Relaxed surfaces of SrGe8 (P-3m1)

Miller indices refer to the conventional cell with roughly a = 4.0 Å, c = 15.1 Å. A slab's termination, or an adsorbate's site, needn't be the most stable one. Unless it was free, the lattice is the bulk crystal's, which may come from another functional.

A (0001) slab (8 Ge and 1 Sr atoms), relaxed in r2SCAN with the first 3 atoms held:
9
Lattice="4.0338 0 0 -2.0169 3.4934 0 0 0 28.1615" pbc="T T F"
Ge 0 2.329 12.998
Ge 2.017 1.164 13.923
Ge 2.017 1.164 16.386
Ge 0 2.329 7.768
Ge 2.017 1.164 8.608
Sr 0 0 10.778
Ge 0 0 17.18
Ge 0 0 19.685
Ge 0 2.329 20.424

A (01-12) slab (32 Ge and 4 Sr atoms), relaxed in r2SCAN with the first 18 atoms held:
36
Lattice="4.0338 0 0 0 16.7507 0 0 0 26.5625" pbc="T T F"
Ge 0 12.951 10.875
Ge 2.017 9.496 11.18
Ge 0 6.038 11.485
Ge 2.017 14.278 11.547
Sr 0 0 11.694
Ge 2.017 2.473 11.84
Ge 0 10.713 11.902
Ge 2.017 7.255 12.208
Ge 0 3.799 12.513
Ge 2.017 14.408 14.05
Ge 0 10.953 14.355
Ge 2.017 7.495 14.66
Ge 0 15.735 14.722
Sr 2.017 1.457 14.869
Ge 0 3.93 15.015
Ge 2.017 12.17 15.077
Ge 0 8.712 15.383
Ge 2.017 5.257 15.687
Ge 0 6.975 7.618
Ge 0 0.079 8.3
Ge 2.017 8.14 8.405
Sr 2.017 14.427 8.424
Ge 2.017 1.378 8.516
Ge 0 11.954 8.454
Ge 2.017 10.52 8.78
Ge 0 5.051 9.241
Ge 2.017 3.615 9.503
Ge 0 14.593 17.059
Ge 2.017 13.157 17.322
Ge 0 7.687 17.782
Ge 0 0.079 18.047
Sr 0 3.781 18.138
Ge 2.017 6.254 18.109
Ge 0 10.068 18.157
Ge 2.017 1.378 18.262
Ge 2.017 11.232 18.944

A (0001) slab (16 Ge and 2 Sr atoms), relaxed in r2SCAN:
18
Lattice="4.0338 0 0 0 6.9867 0 0 0 30.6241" pbc="T T F"
Sr 0 6.914 8.138
Ge 0 2.401 9.772
Ge 2.017 5.79 10.013
Ge 2.017 1.238 10.787
Ge 0 4.613 10.843
Ge 2.017 1.161 13.243
Ge 0 4.654 13.302
Ge 0 0.01 14.066
Ge 2.017 3.478 14.094
Ge 0 0.015 16.53
Ge 2.017 3.484 16.558
Ge 2.017 5.827 17.322
Ge 0 2.332 17.381
Ge 0 2.256 19.837
Ge 2.017 5.867 19.781
Ge 0 4.69 20.611
Ge 2.017 1.092 20.852
Sr 2.017 3.566 22.486

A (01-11) slab (24 Ge and 3 Sr atoms), relaxed in r2SCAN:
27
Lattice="4.0338 0 0 -2.0169 15.6197 0 0 0 25.3577" pbc="T T F"
Ge 0 7.201 7.684
Ge 2.017 8.627 8.162
Ge 2.017 11.031 8.547
Ge 0 12.525 8.67
Sr 2.017 15.077 9.194
Ge 2.017 2.143 9.765
Ge 0 6.057 10.02
Ge 0 3.436 10.574
Ge 2.017 9.467 10.736
Ge 2.017 6.979 11.144
Ge 0 12.78 11.238
Ge 0 10.392 11.796
Ge 2.017 13.944 12.189
Sr 2.017 0.781 12.679
Ge 0 3.238 13.168
Ge 2.017 6.79 13.562
Ge 2.017 4.403 14.12
Ge 0 10.203 14.214
Ge 0 7.715 14.621
Ge 2.017 13.746 14.784
Ge 2.017 11.125 15.337
Ge 0 15.04 15.592
Sr 0 2.105 16.164
Ge 2.017 4.657 16.687
Ge 0 6.151 16.811
Ge 0 8.556 17.196
Ge 2.017 9.981 17.674

A (01-13) slab (32 Ge and 4 Sr atoms), relaxed in r2SCAN with the first 16 atoms held:
36
Lattice="4.0338 0 0 -2.0169 18.4826 0 0 0 26.5174" pbc="T T F"
Ge 0 9.216 11.08
Ge 0 4.442 11.539
Ge 0 16.58 11.666
Sr 2.017 1.981 11.82
Ge 2.017 5.864 11.974
Ge 2.017 18.002 12.101
Ge 2.017 13.228 12.56
Ge 0 14.551 13.062
Ge 0 9.874 13.455
Ge 2.017 11.197 13.958
Ge 2.017 6.423 14.417
Ge 0 0.078 14.544
Sr 0 3.962 14.697
Ge 0 7.845 14.851
Ge 2.017 1.5 14.978
Ge 0 15.209 15.437
Ge 2.017 6.965 8.26
Ge 2.017 2.028 8.545
Ge 0 5.692 8.869
Sr 2.017 18.172 8.902
Ge 0 3.279 9.127
Ge 0 15.799 9.207
Ge 0 11.015 9.361
Ge 2.017 14.449 9.472
Ge 2.017 12.154 10.246
Ge 2.017 7.895 10.566
Ge 2.017 16.53 15.952
Ge 2.017 12.271 16.271
Ge 2.017 9.977 17.046
Ge 0 13.41 17.156
Ge 0 8.626 17.311
Ge 2.017 2.663 17.391
Ge 2.017 0.25 17.648
Sr 2.017 6.253 17.615
Ge 0 3.915 17.972
Ge 2.017 17.46 18.258
